Relaxed point defects in AlIn2N3 (Cmc21)

Each is one defect in a periodic cell, named by the atoms that it adds and removes. Nearby atoms may have rearranged, and its site needn't be the most stable one. Unless it was free, the lattice is the bulk crystal's, which may come from another functional.

One N vacancy (Al12In24N35, charge +3), loosely relaxed in r2SCAN:
71
Lattice="-10.1019 0 0 -5.051 -8.8462 0 0 0 11.0033" pbc="T T T"
Al -5.058 -6.871 0.007
N -11.808 -6.954 1.88
N -8.418 -6.951 1.882
N -5.063 -6.862 1.897
N -10.11 -3.754 2.135
N -6.737 -3.732 2.114
N -3.375 -3.734 2.115
N -8.484 -1.134 2.172
N -1.603 -1.139 2.173
In -11.783 -4.948 2.714
In -8.425 -4.946 2.711
In -13.52 -7.888 2.785
In -6.709 -7.89 2.784
In -5.057 -4.899 2.764
Al -10.094 -1.986 2.765
In -10.111 -7.599 2.895
Al -7.176 -2.173 2.914
Al -2.91 -2.181 2.912
N -10.091 -1.974 4.645
N -6.738 -1.95 4.659
N -3.343 -1.956 4.66
N -11.771 -5.124 4.846
N -8.407 -5.125 4.843
N -13.485 -7.693 4.947
N -6.729 -7.695 4.945
N -5.039 -5.108 4.884
N -10.109 -7.707 4.998
Al -11.835 -6.868 5.528
Al -8.379 -6.87 5.525
Al -5.057 -6.874 5.523
In -10.089 -3.962 5.493
In -6.73 -3.983 5.515
In -3.352 -3.984 5.518
In -5.036 -0.976 5.535
In -8.443 -0.929 5.558
In -1.636 -0.93 5.558
N -11.826 -6.859 7.397
N -8.399 -6.86 7.394
N -5.062 -6.883 7.4
N -10.112 -3.737 7.627
N -6.747 -3.738 7.628
N -3.377 -3.739 7.631
N -8.422 -1.144 7.707
N -5.044 -1.143 7.738
N -1.668 -1.146 7.708
In -10.113 -7.817 8.162
In -5.06 -4.909 8.237
Al -6.767 -1.98 8.227
Al -3.321 -1.982 8.23
In -13.494 -7.879 8.272
In -6.734 -7.881 8.27
In -11.789 -4.889 8.256
In -8.43 -4.89 8.256
Al -10.096 -1.976 8.265
N -10.092 -1.97 10.149
N -6.769 -1.979 10.135
N -3.314 -1.986 10.14
N -10.109 -7.657 10.405
N -11.771 -5.119 10.405
N -8.406 -5.115 10.405
N -5.039 -5.107 10.382
N -13.48 -7.69 10.455
N -6.738 -7.692 10.455
In -5.04 -0.906 10.507
Al -11.805 -6.892 10.987
Al -8.411 -6.889 10.986
In -6.719 -3.955 10.966
In -3.36 -3.96 10.966
In -10.091 -3.94 10.981
In -8.43 -0.939 10.985
In -1.651 -0.941 10.986

One N vacancy (Al12In24N35, charge +1), loosely relaxed in r2SCAN:
71
Lattice="-10.1019 0 0 -5.051 -8.8462 0 0 0 11.0033" pbc="T T T"
Al -8.425 -6.895 -0.001
Al -5.056 -6.877 0
In -10.094 -3.983 0.038
N -11.776 -6.902 1.886
N -8.443 -6.903 1.882
N -5.058 -6.884 1.889
N -6.795 -3.752 2.134
N -3.32 -3.752 2.135
N -8.428 -1.152 2.183
N -5.048 -1.192 2.185
N -1.675 -1.143 2.192
In -11.689 -4.897 2.684
In -8.523 -4.895 2.682
In -5.056 -4.898 2.731
In -10.109 -7.93 2.762
In -13.465 -7.843 2.766
In -6.756 -7.839 2.769
Al -6.737 -1.981 2.766
Al -3.357 -1.978 2.767
Al -10.104 -1.695 2.841
N -6.738 -1.96 4.647
N -3.357 -1.958 4.648
N -10.099 -1.965 4.655
N -11.76 -5.11 4.83
N -8.427 -5.11 4.829
N -13.477 -7.697 4.944
N -10.109 -7.703 4.939
N -6.741 -7.696 4.947
N -5.042 -5.113 4.87
Al -11.784 -6.878 5.494
Al -8.433 -6.877 5.494
Al -5.057 -6.876 5.51
In -10.095 -3.957 5.51
In -6.738 -3.954 5.469
In -3.35 -3.952 5.466
In -8.395 -0.952 5.542
In -5.046 -0.965 5.513
In -1.695 -0.951 5.541
N -11.796 -6.875 7.384
N -8.43 -6.874 7.385
N -5.061 -6.884 7.394
N -10.116 -3.737 7.634
N -6.756 -3.739 7.619
N -3.374 -3.736 7.615
N -8.423 -1.157 7.72
N -5.049 -1.159 7.696
N -1.675 -1.156 7.718
In -10.114 -7.892 8.241
In -6.747 -7.881 8.25
In -11.797 -4.902 8.243
In -8.433 -4.902 8.248
In -5.061 -4.898 8.222
In -13.479 -7.883 8.25
Al -10.101 -1.985 8.28
Al -6.73 -1.976 8.26
Al -3.367 -1.975 8.26
N -6.73 -1.967 10.15
N -3.359 -1.966 10.15
N -10.097 -2.006 10.192
N -13.475 -7.692 10.442
N -10.106 -7.698 10.431
N -6.737 -7.693 10.441
N -11.771 -5.118 10.392
N -8.409 -5.117 10.397
N -5.039 -5.111 10.375
Al -11.785 -6.895 10.998
In -6.721 -3.945 10.981
In -3.361 -3.946 10.981
In -8.408 -0.951 10.986
In -5.044 -0.958 10.998
In -1.68 -0.95 10.991

One N vacancy (Al12In24N35, charge -1), loosely relaxed in r2SCAN:
71
Lattice="-10.1019 0 0 -5.051 -8.8462 0 0 0 11.0033" pbc="T T T"
Al -8.438 -6.872 0.004
Al -5.062 -6.865 0.004
In -10.141 -3.871 0.091
N -11.776 -6.92 1.878
N -8.428 -6.922 1.881
N -5.057 -6.888 1.89
N -6.826 -3.779 2.157
N -3.293 -3.776 2.158
N -8.416 -1.151 2.173
N -5.05 -1.214 2.183
N -1.689 -1.14 2.178
In -11.6 -4.906 2.699
In -8.583 -4.928 2.746
In -5.057 -4.899 2.729
In -10.1 -7.934 2.755
In -6.753 -7.852 2.774
In -13.466 -7.849 2.762
Al -6.744 -2 2.761
Al -3.355 -1.993 2.759
Al -10.109 -1.77 2.756
N -10.097 -1.984 4.597
N -6.725 -1.975 4.641
N -3.364 -1.968 4.637
N -13.474 -7.7 4.946
N -10.102 -7.703 4.946
N -11.771 -5.119 4.861
N -8.392 -5.125 4.902
N -5.038 -5.12 4.869
N -6.734 -7.698 4.962
Al -11.782 -6.882 5.501
Al -8.422 -6.888 5.524
Al -5.053 -6.876 5.514
In -10.085 -3.968 5.493
In -6.723 -3.958 5.493
In -3.35 -3.958 5.47
In -8.401 -0.966 5.5
In -5.043 -0.967 5.512
In -1.685 -0.966 5.502
N -11.791 -6.88 7.385
N -8.429 -6.877 7.41
N -5.055 -6.879 7.397
N -10.116 -3.72 7.616
N -6.751 -3.74 7.645
N -3.375 -3.734 7.62
N -8.41 -1.154 7.68
N -5.05 -1.164 7.697
N -1.683 -1.154 7.68
In -13.475 -7.886 8.248
In -11.789 -4.896 8.241
In -5.055 -4.896 8.248
Al -10.1 -1.958 8.233
In -10.114 -7.897 8.253
In -6.741 -7.889 8.252
In -8.447 -4.891 8.266
Al -6.732 -1.973 8.261
Al -3.366 -1.972 8.253
N -6.734 -1.961 10.148
N -3.355 -1.964 10.142
N -10.096 -1.919 10.116
N -13.481 -7.672 10.436
N -10.112 -7.701 10.438
N -6.746 -7.669 10.438
N -11.766 -5.112 10.377
N -8.467 -5.088 10.415
N -5.051 -5.091 10.402
Al -11.786 -6.881 10.995
In -6.76 -3.944 11
In -3.343 -3.944 10.999
In -5.041 -0.962 10.999
In -8.416 -0.935 10.977
In -1.675 -0.936 10.987

One N vacancy (Al12In24N35, charge +2, atomic moments summing to 0.5 μB), loosely relaxed in r2SCAN:
71
Lattice="-10.1019 0 0 -5.051 -8.8462 0 0 0 11.0033" pbc="T T T"
Al -5.057 -6.864 0.005
N -11.807 -6.933 1.876
N -8.418 -6.929 1.881
N -5.063 -6.859 1.895
N -10.107 -3.751 2.139
N -6.746 -3.734 2.113
N -3.355 -3.743 2.118
N -8.485 -1.13 2.17
N -1.603 -1.135 2.17
In -10.111 -7.857 2.745
In -11.761 -4.965 2.734
In -8.439 -4.958 2.73
In -13.508 -7.879 2.773
In -6.718 -7.882 2.775
In -5.053 -4.889 2.753
Al -10.093 -1.985 2.767
Al -7.104 -2.123 2.874
Al -2.965 -2.145 2.88
N -10.094 -1.963 4.651
N -6.746 -1.956 4.654
N -3.34 -1.961 4.654
N -13.482 -7.69 4.942
N -10.108 -7.713 4.916
N -6.734 -7.692 4.943
N -11.773 -5.117 4.868
N -8.405 -5.117 4.864
N -5.039 -5.101 4.881
Al -11.805 -6.881 5.503
Al -8.41 -6.881 5.501
Al -5.057 -6.87 5.514
In -10.09 -3.952 5.49
In -6.729 -3.969 5.518
In -3.353 -3.972 5.522
In -5.04 -0.961 5.509
In -8.437 -0.93 5.554
In -1.648 -0.932 5.557
N -11.798 -6.885 7.385
N -8.427 -6.884 7.384
N -5.061 -6.88 7.395
N -10.113 -3.737 7.626
N -6.75 -3.734 7.644
N -3.376 -3.735 7.647
N -5.046 -1.157 7.684
N -8.415 -1.149 7.713
N -1.679 -1.15 7.717
In -10.112 -7.882 8.219
In -11.786 -4.906 8.238
In -8.435 -4.906 8.239
In -5.061 -4.907 8.243
Al -6.733 -1.966 8.249
In -13.486 -7.88 8.258
In -6.742 -7.879 8.257
Al -10.097 -1.977 8.265
Al -3.361 -1.966 8.252
N -10.094 -1.969 10.149
N -3.356 -1.951 10.162
N -6.734 -1.948 10.155
N -13.481 -7.682 10.443
N -10.108 -7.653 10.421
N -6.735 -7.683 10.443
N -11.771 -5.107 10.388
N -8.405 -5.106 10.388
N -5.038 -5.098 10.387
In -5.046 -0.898 10.854
Al -11.807 -6.874 10.991
Al -8.407 -6.874 10.991
In -10.09 -3.941 10.987
In -6.725 -3.94 10.961
In -3.355 -3.944 10.965
In -8.428 -0.935 10.98
In -1.656 -0.936 10.979

One Al vacancy (Al11In24N36, charge -3), loosely relaxed in r2SCAN:
71
Lattice="-10.1019 0 0 -5.051 -8.8462 0 0 0 11.0033" pbc="T T T"
Al -11.758 -6.891 0.002
Al -8.463 -6.891 0.002
N -11.773 -6.876 1.906
N -8.455 -6.876 1.906
N -5.065 -6.895 2.018
N -10.114 -3.723 2.14
N -6.748 -3.734 2.147
N -3.378 -3.73 2.148
N -8.409 -1.168 2.204
N -5.047 -1.159 2.179
N -1.683 -1.167 2.203
In -13.501 -7.875 2.713
In -6.73 -7.876 2.717
In -11.799 -4.902 2.719
In -8.426 -4.902 2.721
In -5.059 -4.948 2.706
Al -6.729 -1.97 2.749
Al -3.363 -1.967 2.749
In -10.115 -7.904 2.75
Al -10.098 -1.956 2.757
N -10.093 -1.949 4.648
N -6.718 -1.944 4.644
N -3.365 -1.94 4.643
N -10.107 -7.686 4.939
N -11.767 -5.099 4.871
N -8.414 -5.1 4.872
N -5.037 -5.095 4.897
N -13.456 -7.683 4.955
N -6.758 -7.682 4.955
Al -11.788 -6.867 5.509
Al -8.426 -6.868 5.51
Al -5.055 -6.872 5.503
In -10.092 -3.931 5.499
In -6.721 -3.938 5.479
In -3.36 -3.933 5.477
In -8.403 -0.932 5.511
In -5.041 -0.941 5.534
In -1.677 -0.931 5.51
N -11.779 -6.866 7.381
N -8.445 -6.869 7.38
N -5.059 -6.897 7.383
N -10.112 -3.738 7.641
N -6.753 -3.729 7.604
N -3.368 -3.725 7.603
N -8.419 -1.166 7.675
N -1.673 -1.162 7.673
N -5.045 -1.143 7.714
In -13.481 -7.874 8.313
In -10.114 -7.865 8.309
In -6.744 -7.871 8.309
In -11.806 -4.904 8.264
In -8.415 -4.905 8.261
In -5.058 -4.911 8.28
Al -10.099 -1.962 8.258
Al -6.742 -1.976 8.279
Al -3.348 -1.973 8.277
N -10.099 -1.939 10.142
N -6.733 -2.009 10.153
N -3.352 -2.001 10.151
N -13.149 -7.844 10.346
N -7.071 -7.836 10.341
N -11.747 -5.097 10.405
N -8.438 -5.1 10.4
N -5.03 -5.083 10.35
N -10.112 -7.685 10.472
In -6.678 -4.009 10.986
In -3.401 -3.99 10.984
In -10.093 -3.901 10.99
In -5.044 -0.961 10.963
In -8.398 -0.924 11
In -1.686 -0.91 11

One Al vacancy (Al11In24N36, charge -2, atomic moments summing to 0.7 μB), loosely relaxed in r2SCAN:
71
Lattice="-10.1019 0 0 -5.051 -8.8462 0 0 0 11.0033" pbc="T T T"
Al -11.736 -6.879 0.012
Al -8.491 -6.846 0.041
In -1.67 -0.959 0.033
In -8.384 -0.925 0.006
N -11.768 -6.876 1.906
N -8.447 -6.876 1.923
N -5.078 -6.912 1.986
N -10.112 -3.719 2.139
N -6.744 -3.736 2.146
N -3.383 -3.736 2.141
N -8.407 -1.166 2.201
N -5.045 -1.157 2.181
N -1.685 -1.164 2.211
In -13.504 -7.873 2.711
In -5.062 -4.963 2.7
In -11.797 -4.901 2.724
In -8.424 -4.894 2.736
In -10.117 -7.905 2.767
In -6.727 -7.875 2.757
Al -10.093 -1.956 2.764
Al -6.728 -1.97 2.751
Al -3.369 -1.973 2.753
N -6.72 -1.947 4.642
N -3.365 -1.946 4.644
N -10.095 -1.951 4.652
N -13.457 -7.683 4.95
N -10.107 -7.689 4.949
N -11.765 -5.098 4.87
N -8.417 -5.103 4.881
N -5.038 -5.099 4.89
N -6.76 -7.686 4.978
Al -11.789 -6.865 5.503
Al -8.431 -6.868 5.519
Al -5.051 -6.874 5.496
In -10.094 -3.931 5.502
In -6.721 -3.939 5.473
In -3.36 -3.938 5.474
In -8.404 -0.934 5.505
In -5.043 -0.949 5.529
In -1.678 -0.943 5.51
N -11.784 -6.862 7.377
N -8.45 -6.87 7.397
N -5.051 -6.895 7.384
N -10.117 -3.729 7.645
N -6.757 -3.728 7.601
N -3.366 -3.723 7.606
N -8.419 -1.161 7.673
N -1.678 -1.156 7.688
N -5.046 -1.147 7.712
In -6.737 -7.873 8.239
In -5.059 -4.9 8.247
In -13.469 -7.879 8.295
In -10.133 -7.876 8.288
In -11.804 -4.902 8.259
In -8.421 -4.893 8.254
Al -10.094 -1.956 8.258
Al -6.743 -1.975 8.271
Al -3.357 -1.972 8.273
N -6.733 -2.01 10.147
N -10.091 -1.925 10.145
N -3.352 -1.984 10.159
N -7.113 -7.856 10.324
N -13.116 -7.847 10.334
N -5.04 -5.06 10.321
N -11.74 -5.095 10.403
N -8.431 -5.091 10.399
N -10.085 -7.705 10.457
In -6.685 -3.992 10.995
In -3.391 -4.001 10.992
In -10.09 -3.894 10.994
In -5.065 -0.971 10.979

One In vacancy (Al12In23N36, charge -3), loosely relaxed in r2SCAN:
71
Lattice="-10.1019 0 0 -5.051 -8.8462 0 0 0 11.0033" pbc="T T T"
Al -5.053 -6.863 -0.001
N -11.805 -6.875 1.886
N -8.412 -6.876 1.885
N -5.056 -6.901 1.894
N -10.112 -3.731 2.122
N -6.752 -3.744 2.15
N -3.37 -3.743 2.155
N -8.405 -1.158 2.205
N -1.68 -1.158 2.203
N -5.042 -1.203 2.457
In -10.11 -7.983 2.588
In -13.464 -7.901 2.743
In -6.753 -7.901 2.742
In -11.787 -4.909 2.719
In -8.434 -4.91 2.719
In -5.059 -4.904 2.705
Al -10.095 -1.967 2.743
Al -6.698 -1.972 2.78
Al -3.385 -1.971 2.784
N -10.09 -1.978 4.637
N -6.769 -2.005 4.682
N -3.306 -2.005 4.685
N -13.47 -7.698 4.94
N -10.102 -7.692 4.887
N -6.736 -7.696 4.938
N -11.759 -5.133 4.876
N -8.417 -5.133 4.877
N -5.038 -5.133 4.857
In -5.037 -0.961 5.418
Al -11.754 -6.904 5.507
Al -8.45 -6.903 5.506
Al -5.052 -6.886 5.504
In -10.091 -3.953 5.507
In -6.729 -3.976 5.486
In -3.35 -3.976 5.486
In -8.413 -0.966 5.511
In -1.66 -0.965 5.511
N -11.764 -6.93 7.399
N -8.449 -6.931 7.398
N -5.056 -6.898 7.391
N -6.753 -3.786 7.61
N -3.369 -3.786 7.61
N -5.043 -1.202 7.611
N -10.112 -3.749 7.657
N -8.427 -1.164 7.668
N -1.656 -1.162 7.667
In -13.466 -7.911 8.264
In -6.751 -7.91 8.263
In -11.792 -4.948 8.282
In -8.428 -4.949 8.277
In -5.059 -4.913 8.268
Al -10.094 -1.968 8.292
Al -6.721 -2.003 8.254
Al -3.362 -2.001 8.252
In -10.107 -8.017 8.406
N -6.777 -1.976 10.068
N -3.303 -1.971 10.065
N -10.092 -1.886 10.173
N -13.473 -7.657 10.437
N -6.737 -7.654 10.438
N -10.105 -7.463 10.423
N -5.04 -5.093 10.406
N -11.819 -5.039 10.422
N -8.367 -5.041 10.416
Al -11.763 -6.838 10.99
Al -8.448 -6.836 10.988
In -10.094 -3.892 10.957
In -6.685 -3.816 10.982
In -3.406 -3.811 10.984
In -8.3 -0.942 10.993
In -1.777 -0.939 10.99

One In vacancy (Al12In23N36, charge -2, atomic moments summing to 0.7 μB), loosely relaxed in r2SCAN:
71
Lattice="-10.1019 0 0 -5.051 -8.8462 0 0 0 11.0033" pbc="T T T"
Al -5.054 -6.869 0.007
In -6.683 -3.876 0.005
In -8.331 -0.903 0.026
In -1.779 -0.927 0.005
N -11.803 -6.874 1.882
N -8.41 -6.874 1.882
N -5.055 -6.901 1.897
N -10.11 -3.731 2.125
N -6.751 -3.742 2.152
N -3.37 -3.744 2.157
N -8.402 -1.158 2.206
N -1.681 -1.158 2.198
N -5.042 -1.203 2.438
In -10.108 -7.981 2.595
In -11.784 -4.912 2.725
In -8.434 -4.913 2.729
In -5.057 -4.908 2.72
Al -10.096 -1.967 2.746
In -13.459 -7.893 2.755
In -6.754 -7.898 2.75
Al -6.695 -1.97 2.788
Al -3.387 -1.97 2.785
N -10.089 -1.972 4.638
N -6.768 -2.005 4.689
N -3.307 -2.003 4.686
N -13.47 -7.698 4.946
N -10.102 -7.688 4.886
N -6.736 -7.698 4.941
N -11.76 -5.129 4.877
N -8.414 -5.128 4.882
N -5.038 -5.133 4.868
In -5.035 -0.954 5.406
Al -11.756 -6.9 5.502
Al -8.447 -6.902 5.5
Al -5.053 -6.89 5.508
In -6.727 -3.976 5.491
In -3.35 -3.975 5.484
In -10.092 -3.95 5.499
In -8.415 -0.964 5.511
In -1.661 -0.962 5.512
N -11.767 -6.922 7.392
N -8.442 -6.925 7.39
N -5.058 -6.901 7.395
N -6.752 -3.78 7.626
N -3.373 -3.778 7.613
N -5.039 -1.184 7.617
N -10.112 -3.745 7.652
N -8.421 -1.165 7.685
N -1.661 -1.164 7.68
Al -6.707 -1.989 8.198
Al -3.371 -1.995 8.228
In -13.463 -7.9 8.258
In -6.753 -7.907 8.261
In -11.792 -4.941 8.264
In -8.436 -4.95 8.256
In -5.055 -4.919 8.259
Al -10.096 -1.97 8.283
In -10.104 -7.981 8.375
N -6.805 -2.001 10.059
N -3.308 -1.99 10.066
N -10.082 -1.898 10.177
N -13.469 -7.654 10.436
N -6.737 -7.659 10.438
N -10.102 -7.471 10.408
N -5.037 -5.099 10.402
N -11.817 -5.043 10.406
N -8.373 -5.04 10.402
Al -11.76 -6.837 10.99
Al -8.442 -6.842 10.991
In -10.102 -3.912 10.972
In -3.394 -3.85 11.002

One interstitial N atom (Al12In24N37, charge +1, atomic moments summing to 1.4 μB), loosely relaxed in r2SCAN:
73
Lattice="-10.1019 0 0 -5.051 -8.8462 0 0 0 11.0033" pbc="T T T"
Al -11.795 -6.878 0.038
Al -8.453 -6.876 0.012
In -10.107 -3.952 0.045
In -3.373 -3.96 0.007
In -6.729 -3.944 0.01
In -8.416 -0.959 0.039
In -5.066 -0.963 0.054
N -11.783 -6.893 1.92
N -8.446 -6.902 1.909
N -4.99 -6.856 1.853
N -3.384 -3.747 2.144
N -10.117 -3.751 2.186
N -6.757 -3.751 2.158
N -8.428 -1.162 2.225
N -5.065 -1.166 2.233
N -1.69 -1.201 2.164
In -6.696 -7.937 2.419
In -5.064 -4.905 2.747
In -13.461 -7.901 2.77
In -10.119 -7.909 2.795
In -11.808 -4.918 2.761
In -8.43 -4.928 2.758
Al -10.109 -1.976 2.775
Al -6.748 -1.986 2.792
Al -3.38 -1.983 2.761
N -6.196 -7.655 4.582
N -3.418 -1.988 4.648
N -6.761 -1.989 4.677
N -10.111 -1.943 4.669
N -13.389 -7.7 4.95
N -11.779 -5.102 4.912
N -8.43 -5.141 4.908
N -5.031 -5.083 4.894
N -10.217 -7.712 4.978
N -7.309 -7.969 5.192
Al -11.804 -6.866 5.548
In -6.747 -3.966 5.522
In -10.092 -3.935 5.498
In -3.365 -3.941 5.507
In -8.416 -0.95 5.539
In -5.084 -0.969 5.535
Al -8.731 -6.804 5.649
Al -4.793 -6.785 5.553
In -1.73 -1.229 5.642
N -11.824 -6.87 7.432
N -5.074 -6.893 7.39
N -8.516 -6.845 7.494
N -10.14 -3.716 7.636
N -3.394 -3.726 7.643
N -6.772 -3.735 7.653
N -8.43 -1.152 7.718
N -5.071 -1.153 7.718
N -1.701 -1.156 7.779
In -5.08 -4.892 8.244
In -13.493 -7.9 8.294
In -10.176 -7.909 8.33
In -6.788 -7.867 8.255
In -11.81 -4.891 8.27
In -8.462 -4.86 8.303
Al -10.094 -1.972 8.302
Al -6.749 -1.971 8.29
Al -3.411 -1.976 8.305
N -10.082 -1.986 10.177
N -6.741 -1.963 10.175
N -3.405 -1.979 10.176
N -11.78 -5.112 10.408
N -8.42 -5.105 10.428
N -5.052 -5.107 10.367
N -13.467 -7.699 10.456
N -10.124 -7.703 10.489
N -6.744 -7.697 10.474
In -1.691 -1.003 10.95
Al -5.028 -6.865 10.981

One interstitial N atom (Al12In24N37, charge +3), loosely relaxed in r2SCAN:
73
Lattice="-10.1019 0 0 -5.051 -8.8462 0 0 0 11.0033" pbc="T T T"
In -10.173 -3.858 0.014
In -6.622 -3.862 0.019
In -5.01 -0.952 0
In -1.684 -0.951 0
In -8.396 -0.894 0.006
N -11.8 -6.88 1.865
N -8.413 -6.941 1.912
N -5.028 -6.882 1.868
N -3.37 -3.755 2.122
N -10.121 -3.743 2.175
N -6.721 -3.749 2.182
N -8.4 -1.157 2.185
N -5.043 -1.203 2.17
N -1.657 -1.201 2.171
In -8.421 -4.91 2.367
In -10.163 -7.955 2.648
In -6.667 -7.954 2.65
In -11.805 -4.926 2.733
In -5.029 -4.929 2.736
Al -3.35 -1.993 2.743
In -13.466 -7.898 2.753
Al -10.067 -1.965 2.762
Al -6.735 -1.968 2.762
N -10.038 -1.975 4.647
N -6.759 -1.976 4.65
N -3.346 -1.979 4.633
N -10.156 -7.783 4.82
N -6.661 -7.786 4.825
N -13.459 -7.662 4.941
N -11.713 -5.114 4.872
N -5.074 -5.117 4.876
Al -8.408 -7.295 5.168
Al -11.764 -6.888 5.481
Al -5.052 -6.891 5.482
In -3.347 -3.967 5.47
In -10.143 -3.88 5.543
In -6.653 -3.885 5.541
In -5.046 -1.017 5.492
In -1.645 -1.018 5.497
In -8.397 -0.915 5.53
N -8.4 -5.426 5.628
N -8.403 -5.844 6.914
N -8.409 -7.148 7.092
N -11.733 -6.848 7.373
N -5.09 -6.845 7.373
N -3.363 -3.709 7.597
N -6.67 -3.601 7.647
N -10.159 -3.601 7.652
N -8.401 -1.087 7.708
N -5.007 -1.094 7.674
N -1.691 -1.092 7.68
In -13.463 -7.821 8.236
In -11.785 -4.862 8.237
In -5.039 -4.858 8.237
Al -3.349 -1.948 8.245
In -10.179 -7.912 8.318
In -6.643 -7.912 8.322
Al -10.116 -1.851 8.269
Al -6.686 -1.852 8.27
In -8.411 -4.357 8.516
N -3.347 -1.952 10.126
N -10.077 -1.907 10.15
N -6.721 -1.911 10.151
N -10.084 -7.658 10.446
N -6.739 -7.658 10.45
N -13.463 -7.648 10.409
N -11.761 -5.083 10.365
N -5.03 -5.086 10.366
N -8.396 -5.03 10.516
Al -8.411 -6.862 10.992
Al -11.798 -6.843 10.993
Al -5.024 -6.844 10.996
In -3.348 -3.927 10.982

One interstitial N atom (Al12In24N37, charge -1), loosely relaxed in r2SCAN:
73
Lattice="-10.1019 0 0 -5.051 -8.8462 0 0 0 11.0033" pbc="T T T"
Al -11.763 -6.885 0.008
Al -8.402 -6.892 0.001
Al -5.039 -6.887 0.006
In -6.703 -3.972 0.001
In -3.336 -3.955 0.015
In -5.004 -0.95 0.023
In -1.654 -0.95 0.023
N -11.761 -6.889 1.892
N -8.407 -6.901 1.897
N -5.053 -6.886 1.891
N -10.086 -3.751 2.124
N -6.732 -3.751 2.131
N -8.393 -1.158 2.148
N -3.359 -3.734 2.151
N -5.024 -1.159 2.197
N -1.664 -1.158 2.195
In -13.46 -7.89 2.724
In -11.772 -4.905 2.742
In -5.04 -4.905 2.748
Al -10.079 -1.98 2.735
Al -6.712 -1.979 2.741
In -10.093 -7.903 2.782
In -6.722 -7.902 2.78
In -8.408 -4.916 2.758
Al -3.345 -1.967 2.783
N -10.086 -1.962 4.599
N -6.715 -1.953 4.61
N -3.348 -1.926 4.664
N -13.453 -7.613 4.893
N -11.746 -5.071 4.872
N -8.387 -5.104 4.902
N -5.029 -5.071 4.88
N -10.09 -7.681 4.959
N -6.714 -7.681 4.958
In -8.4 -0.875 5.444
Al -8.401 -6.873 5.536
Al -11.77 -6.836 5.511
Al -5.031 -6.84 5.509
In -10.068 -3.905 5.502
In -6.715 -3.903 5.502
In -3.338 -3.915 5.498
In -1.628 -0.957 5.544
In -5.063 -0.953 5.559
N -8.4 -6.893 7.417
N -11.731 -6.769 7.383
N -5.061 -6.788 7.383
N -9.138 -0.836 7.481
N -7.561 -0.775 7.504
N -10.088 -3.73 7.648
N -3.353 -3.732 7.649
N -6.72 -3.721 7.651
N -4.88 -1.155 7.72
N -1.763 -1.156 7.712
In -10.131 -7.906 8.232
In -6.681 -7.905 8.233
In -13.444 -7.771 8.25
In -8.402 -4.908 8.234
In -11.764 -4.871 8.257
In -5.038 -4.878 8.252
Al -10.255 -1.987 8.288
Al -6.495 -1.983 8.295
Al -3.325 -1.981 8.296
N -10.098 -1.996 10.168
N -6.663 -2.003 10.175
N -3.328 -1.984 10.186
N -13.453 -7.69 10.45
N -10.088 -7.697 10.44
N -6.715 -7.697 10.439
N -11.758 -5.118 10.4
N -8.382 -5.127 10.38
N -5.01 -5.121 10.394
In -8.379 -0.969 10.938
In -10.065 -3.968 10.998

One interstitial N atom (Al12In24N37, charge -3), loosely relaxed in r2SCAN:
73
Lattice="-10.1019 0 0 -5.051 -8.8462 0 0 0 11.0033" pbc="T T T"
In -10.077 -3.964 0.068
In -3.379 -3.964 0.067
In -1.677 -0.936 0.077
N -11.796 -6.957 1.876
N -8.414 -6.892 1.856
N -5.071 -6.892 1.851
N -6.745 -3.764 2.014
N -8.435 -1.191 2.116
N -5.024 -1.189 2.12
N -10.125 -3.776 2.201
N -3.366 -3.777 2.201
N -1.678 -1.167 2.249
In -13.498 -7.936 2.745
In -10.094 -7.935 2.745
In -8.4 -4.918 2.736
In -5.085 -4.919 2.737
Al -6.73 -2.003 2.675
In -6.742 -7.891 2.77
In -11.795 -5.005 2.792
Al -10.085 -1.995 2.796
Al -3.376 -1.994 2.797
N -6.729 -2.029 4.508
N -10.084 -1.99 4.679
N -3.377 -1.986 4.679
N -13.583 -7.684 4.86
N -9.999 -7.677 4.86
N -6.739 -7.705 4.944
N -11.773 -5.261 4.912
N -8.391 -5.098 4.87
N -5.057 -5.099 4.874
Al -8.407 -6.87 5.485
Al -5.068 -6.873 5.485
In -10.139 -4.006 5.5
In -3.313 -4.004 5.502
In -6.727 -3.899 5.463
In -1.678 -0.984 5.536
In -8.364 -0.959 5.59
In -5.095 -0.952 5.593
Al -11.788 -7.147 5.678
N -6.738 -0.08 6.663
N -8.416 -6.841 7.377
N -5.061 -6.849 7.378
N -11.79 -6.586 7.514
N -10.129 -3.714 7.636
N -3.359 -3.715 7.64
N -6.744 -3.598 7.593
N -1.678 -1.146 7.729
N -8.658 -1.201 7.876
N -4.8 -1.188 7.874
In -13.398 -7.909 8.132
In -10.178 -7.902 8.14
Al -6.734 -1.672 8.052
In -6.742 -7.881 8.226
In -8.415 -4.835 8.186
In -5.068 -4.84 8.183
Al -10.19 -1.996 8.343
Al -3.272 -1.995 8.341
In -11.792 -4.774 8.382
N -6.726 -1.876 10.046
N -10.166 -2.016 10.238
N -3.292 -2.016 10.236
N -8.403 -5.091 10.344
N -5.045 -5.093 10.34
N -13.479 -7.665 10.403
N -10.099 -7.662 10.412
N -6.741 -7.69 10.423
N -11.777 -5.093 10.506
In -6.724 -3.867 10.867
In -8.432 -0.939 10.901
In -5.02 -0.936 10.903
Al -11.79 -6.896 10.992
Al -8.424 -6.865 10.968
Al -5.052 -6.867 10.963
